Relaxed crystal structures

RbGaCr2O8 (C2/m), relaxed in r2SCAN:
{"group": "C2/m", "cell": {"a": 8.588, "b": 5.443, "c": 8.034, "beta": 95.87}, "sites": [["Rb", "2a", 0, 0, 0], ["Ga", "2c", 0, 0, 0.5], ["Cr", "4i", 0.3771, 0, 0.6949], ["O", "4i", 0.2279, 0, 0.5518], ["O", "4i", 0.3229, 0, 0.8793], ["O", "8j", 0.0159, 0.2491, 0.327]]}

GaCr2TaO8 (Cmmm), relaxed in r2SCAN:
{"group": "Cmmm", "cell": {"a": 6.445, "b": 6.441, "c": 5.906}, "sites": [["Ga", "2a", 0, 0, 0], ["Ta", "2d", 0, 0, 0.5], ["Cr", "4l", 0, 0.5, 0.2432], ["O", "4g", 0.3121, 0, 0], ["O", "4h", 0.3106, 0, 0.5], ["O", "8n", 0, 0.2015, 0.2505]]}

Cr2TaNbO8 (Imm2), relaxed in r2SCAN:
{"group": "Imm2", "cell": {"a": 6.587, "b": 6.581, "c": 6.014}, "sites": [["Nb", "2a", 0, 0, 0], ["Cr", "2a", 0, 0, 0.5114], ["Ta", "2b", 0, 0.5, 0.2524], ["Cr", "2b", 0, 0.5, 0.7624], ["O", "4c", 0.3049, 0, 0.0141], ["O", "4c", 0.3011, 0, 0.5181], ["O", "4d", 0, 0.1959, 0.2645], ["O", "4d", 0, 0.1991, 0.7683]]}

Cr2TaWO8 (Imm2), relaxed in r2SCAN:
{"group": "Imm2", "cell": {"a": 6.531, "b": 6.529, "c": 6.037}, "sites": [["W", "2a", 0, 0, 0.003], ["Cr", "2a", 0, 0, 0.5167], ["Ta", "2b", 0, 0.5, 0.2481], ["Cr", "2b", 0, 0.5, 0.7633], ["O", "4c", 0.2979, 0, 0.0144], ["O", "4c", 0.3023, 0, 0.5174], ["O", "4d", 0, 0.1948, 0.2653], ["O", "4d", 0, 0.1983, 0.7645]]}

Cr2TaWO8 (P2), relaxed in r2SCAN:
{"group": "P2", "cell": {"a": 4.575, "b": 5.578, "c": 5.006, "beta": 90.36}, "sites": [["Cr", "1a", 0, 0.155, 0], ["Cr", "1b", 0, 0.8568, 0.5], ["W", "1c", 0.5, 0.674, 0], ["Ta", "1d", 0.5, 0.3352, 0.5], ["O", "2e", 0.2282, 0.1229, 0.3355], ["O", "2e", 0.7673, 0.8863, 0.1578], ["O", "2e", 0.2736, 0.3945, 0.8294], ["O", "2e", 0.7267, 0.6254, 0.6756]]}

Cr2UWO8 (P2), relaxed in r2SCAN:
{"group": "P2", "cell": {"a": 4.628, "b": 5.65, "c": 5.202, "beta": 89.27}, "sites": [["Cr", "1a", 0, 0.15, 0], ["Cr", "1b", 0, 0.8668, 0.5], ["W", "1c", 0.5, 0.6785, 0], ["U", "1d", 0.5, 0.343, 0.5], ["O", "2e", 0.2064, 0.1155, 0.3191], ["O", "2e", 0.7596, 0.8878, 0.1668], ["O", "2e", 0.2674, 0.4041, 0.858], ["O", "2e", 0.731, 0.6443, 0.6811]]}

Cr2NbWO8 (Cm), relaxed in r2SCAN:
{"group": "Cm", "cell": {"a": 12.265, "b": 3.879, "c": 6.54, "beta": 107.82}, "sites": [["Cr", "2a", 0.2, 0, 0.315], ["Cr", "2a", 0.7914, 0, 0.6727], ["W", "2a", 0.1022, 0, 0.7229], ["Nb", "2a", 0.8908, 0, 0.2667], ["O", "2a", 0.1379, 0, 1.0052], ["O", "2a", 0.8536, 0, 0.9794], ["O", "2a", 0.2542, 0, 0.6422], ["O", "2a", 0.7332, 0, 0.3459], ["O", "2a", 0.0525, 0, 0.3643], ["O", "2a", 0.94, 0, 0.6282], ["O", "2a", 0.3579, 0, 0.2941], ["O", "2a", 0.6297, 0, 0.6872]]}

Cr2NbWO8 (P2), relaxed in r2SCAN:
{"group": "P2", "cell": {"a": 4.579, "b": 5.579, "c": 4.998, "beta": 90.13}, "sites": [["Cr", "1a", 0, 0.155, 0], ["Cr", "1b", 0, 0.8552, 0.5], ["W", "1c", 0.5, 0.6729, 0], ["Nb", "1d", 0.5, 0.3302, 0.5], ["O", "2e", 0.2265, 0.1224, 0.3346], ["O", "2e", 0.7657, 0.8861, 0.1589], ["O", "2e", 0.2732, 0.3948, 0.8308], ["O", "2e", 0.7267, 0.6258, 0.6774]]}

Cr2WMoO8 (P2), relaxed in r2SCAN:
{"group": "P2", "cell": {"a": 4.542, "b": 5.529, "c": 5.018, "beta": 90.9}, "sites": [["Cr", "1a", 0, 0.15, 0], ["Cr", "1b", 0, 0.8654, 0.5], ["W", "1c", 0.5, 0.6578, 0], ["Mo", "1d", 0.5, 0.3379, 0.5], ["O", "2e", 0.2235, 0.1249, 0.3358], ["O", "2e", 0.7623, 0.8805, 0.1603], ["O", "2e", 0.2655, 0.3884, 0.8414], ["O", "2e", 0.7235, 0.6308, 0.6802]]}

Cr2NbWO8 (Cmmm), relaxed in r2SCAN:
{"group": "Cmmm", "cell": {"a": 6.478, "b": 6.651, "c": 5.939}, "sites": [["Nb", "2a", 0, 0, 0], ["W", "2d", 0, 0, 0.5], ["Cr", "4l", 0, 0.5, 0.251], ["O", "4g", 0.3029, 0, 0], ["O", "4h", 0.2946, 0, 0.5], ["O", "8n", 0, 0.2015, 0.2574]]}

Cr2PaWO8 (P2), relaxed in r2SCAN:
{"group": "P2", "cell": {"a": 4.687, "b": 5.612, "c": 5.204, "beta": 88.59}, "sites": [["Cr", "1a", 0, 0.15, 0], ["Cr", "1b", 0, 0.8613, 0.5], ["W", "1c", 0.5, 0.6804, 0], ["Pa", "1d", 0.5, 0.3323, 0.5], ["O", "2e", 0.2004, 0.114, 0.3168], ["O", "2e", 0.7551, 0.8914, 0.1717], ["O", "2e", 0.2681, 0.4035, 0.8605], ["O", "2e", 0.7299, 0.6397, 0.6779]]}

Cr2TaWO8 (P2), relaxed in PBEsol:
{"group": "P2", "cell": {"a": 4.541, "b": 5.55, "c": 4.991, "beta": 90.29}, "sites": [["Cr", "1a", 0, 0.155, 0], ["Cr", "1b", 0, 0.864, 0.5], ["W", "1c", 0.5, 0.6737, 0], ["Ta", "1d", 0.5, 0.3424, 0.5], ["O", "2e", 0.2268, 0.1288, 0.3333], ["O", "2e", 0.7676, 0.8898, 0.1605], ["O", "2e", 0.2708, 0.3968, 0.8326], ["O", "2e", 0.7269, 0.6355, 0.6718]]}

Cr2TaNbO8 (Imm2), relaxed in PBEsol:
{"group": "Imm2", "cell": {"a": 6.577, "b": 6.572, "c": 5.936}, "sites": [["Nb", "2a", 0, 0, 0], ["Cr", "2a", 0, 0, 0.5123], ["Ta", "2b", 0, 0.5, 0.2525], ["Cr", "2b", 0, 0.5, 0.7625], ["O", "4c", 0.3046, 0, 0.0173], ["O", "4c", 0.2987, 0, 0.5166], ["O", "4d", 0, 0.196, 0.2676], ["O", "4d", 0, 0.2016, 0.7673]]}
